Relaxed surfaces of Zr2NiGe2PS (P4/nmm)

Miller indices refer to the conventional cell with roughly a = 3.6 Å, c = 17.1 Å. A slab's termination, or an adsorbate's site, needn't be the most stable one. Unless it was free, the lattice is the bulk crystal's, which may come from another functional.

A (001) slab (4 Ge, 2 Ni, 2 P, 2 S and 4 Zr atoms), relaxed in r2SCAN:
14
Lattice="3.6367 0 0 0 3.6367 0 0 0 30.314" pbc="T T F"
S 0.909 0.909 7.438
Zr 2.728 2.728 8.359
Ge 2.728 0.909 10.57
Ge 0.909 2.728 10.57
Zr 0.909 0.909 12.809
P 2.728 2.728 13.792
Ni 2.728 0.909 15.157
Ni 0.909 2.728 15.157
P 0.909 0.909 16.522
Zr 2.728 2.728 17.505
Ge 2.728 0.909 19.744
Ge 0.909 2.728 19.744
Zr 0.909 0.909 21.955
S 2.728 2.728 22.876

A (001) slab with H added as an adsorbate (8 Ge, 1 H, 4 Ni, 4 P, 4 S and 8 Zr atoms), relaxed in r2SCAN with the first 20 atoms held:
29
Lattice="3.6367 3.6367 0 -3.6367 3.6367 0 0 0 30.314" pbc="T T F"
S 0.909 0.909 6.188
S 0.909 4.546 6.188
Zr -0.909 2.728 7.109
Zr 2.728 2.728 7.109
Ge -0.909 0.909 9.32
Ge -2.728 2.728 9.32
Ge 0.909 2.728 9.32
Ge -0.909 4.546 9.32
Zr 0.909 0.909 11.559
Zr 0.909 4.546 11.559
P -0.909 2.728 12.542
P 2.728 2.728 12.542
Ni -0.909 0.909 13.907
Ni -2.728 2.728 13.907
Ni 0.909 2.728 13.907
Ni -0.909 4.546 13.907
P 0.909 0.909 15.272
P 0.909 4.546 15.272
Zr -0.909 2.728 16.255
Zr 2.728 2.728 16.255
Ge 2.728 4.543 18.339
Ge -2.725 2.725 18.533
Ge 0.907 2.725 18.533
Ge -0.909 4.547 18.52
H 2.728 4.541 20.004
Zr -2.676 4.542 20.754
Zr 0.858 4.542 20.754
S -0.909 2.767 21.757
S -0.909 6.317 21.757

A (001) slab with H added as an adsorbate (8 Ge, 1 H, 4 Ni, 4 P, 4 S and 8 Zr atoms), relaxed in r2SCAN with the first 20 atoms held:
29
Lattice="3.6367 3.6367 0 -3.6367 3.6367 0 0 0 30.314" pbc="T T F"
S 0.909 0.909 6.188
S 0.909 4.546 6.188
Zr -0.909 2.728 7.109
Zr 2.728 2.728 7.109
Ge -0.909 0.909 9.32
Ge -2.728 2.728 9.32
Ge 0.909 2.728 9.32
Ge -0.909 4.546 9.32
Zr 0.909 0.909 11.559
Zr 0.909 4.546 11.559
P -0.909 2.728 12.542
P 2.728 2.728 12.542
Ni -0.909 0.909 13.907
Ni -2.728 2.728 13.907
Ni 0.909 2.728 13.907
Ni -0.909 4.546 13.907
P 0.909 0.909 15.272
P 0.909 4.546 15.272
Zr -0.909 2.728 16.255
Zr 2.728 2.728 16.255
Ge -0.909 0.909 18.493
Ge -2.727 2.728 18.493
Ge 0.909 2.728 18.493
Ge -0.909 4.546 18.493
Zr 0.909 0.909 20.648
Zr 0.909 4.546 20.648
S 2.728 2.728 21.627
S -0.909 2.728 21.709
H 2.728 2.728 22.978

A (001) slab with CO added as an adsorbate (1 C, 8 Ge, 4 Ni, 1 O, 4 P, 4 S and 8 Zr atoms), relaxed in r2SCAN with the first 20 atoms held:
30
Lattice="3.6367 3.6367 0 -3.6367 3.6367 0 0 0 30.314" pbc="T T F"
S 0.909 0.909 6.188
S 0.909 4.546 6.188
Zr -0.909 2.728 7.109
Zr 2.728 2.728 7.109
Ge -0.909 0.909 9.32
Ge -2.728 2.728 9.32
Ge 0.909 2.728 9.32
Ge -0.909 4.546 9.32
Zr 0.909 0.909 11.559
Zr 0.909 4.546 11.559
P -0.909 2.728 12.542
P 2.728 2.728 12.542
Ni -0.909 0.909 13.907
Ni -2.728 2.728 13.907
Ni 0.909 2.728 13.907
Ni -0.909 4.546 13.907
P 0.909 0.909 15.272
P 0.909 4.546 15.272
Zr -0.909 2.728 16.255
Zr 2.728 2.728 16.255
Ge 0.908 2.733 18.504
Ge -0.907 4.546 18.504
Ge 2.721 4.546 18.505
Ge 0.908 6.358 18.504
Zr 0.907 0.909 20.737
Zr 0.904 4.546 20.727
S -0.914 2.726 21.644
S 2.722 2.729 21.644
C 0.909 0.909 23.14
O 0.909 0.909 24.269

A (001) slab with CO added as an adsorbate (1 C, 8 Ge, 4 Ni, 1 O, 4 P, 4 S and 8 Zr atoms), relaxed in r2SCAN with the first 20 atoms held:
30
Lattice="3.6367 3.6367 0 -3.6367 3.6367 0 0 0 30.314" pbc="T T F"
S 0.909 0.909 6.188
S 0.909 4.546 6.188
Zr -0.909 2.728 7.109
Zr 2.728 2.728 7.109
Ge -0.909 0.909 9.32
Ge -2.728 2.728 9.32
Ge 0.909 2.728 9.32
Ge -0.909 4.546 9.32
Zr 0.909 0.909 11.559
Zr 0.909 4.546 11.559
P -0.909 2.728 12.542
P 2.728 2.728 12.542
Ni -0.909 0.909 13.907
Ni -2.728 2.728 13.907
Ni 0.909 2.728 13.907
Ni -0.909 4.546 13.907
P 0.909 0.909 15.272
P 0.909 4.546 15.272
Zr -0.909 2.728 16.255
Zr 2.728 2.728 16.255
Ge -0.909 0.909 18.503
Ge -2.727 2.728 18.503
Ge 0.909 2.728 18.503
Ge -0.909 4.546 18.503
Zr 0.909 0.909 20.718
Zr 0.909 4.547 20.719
S -0.908 2.727 21.639
S 2.727 2.727 21.639
O 0.922 4.428 24.572
C 0.937 3.419 25.074
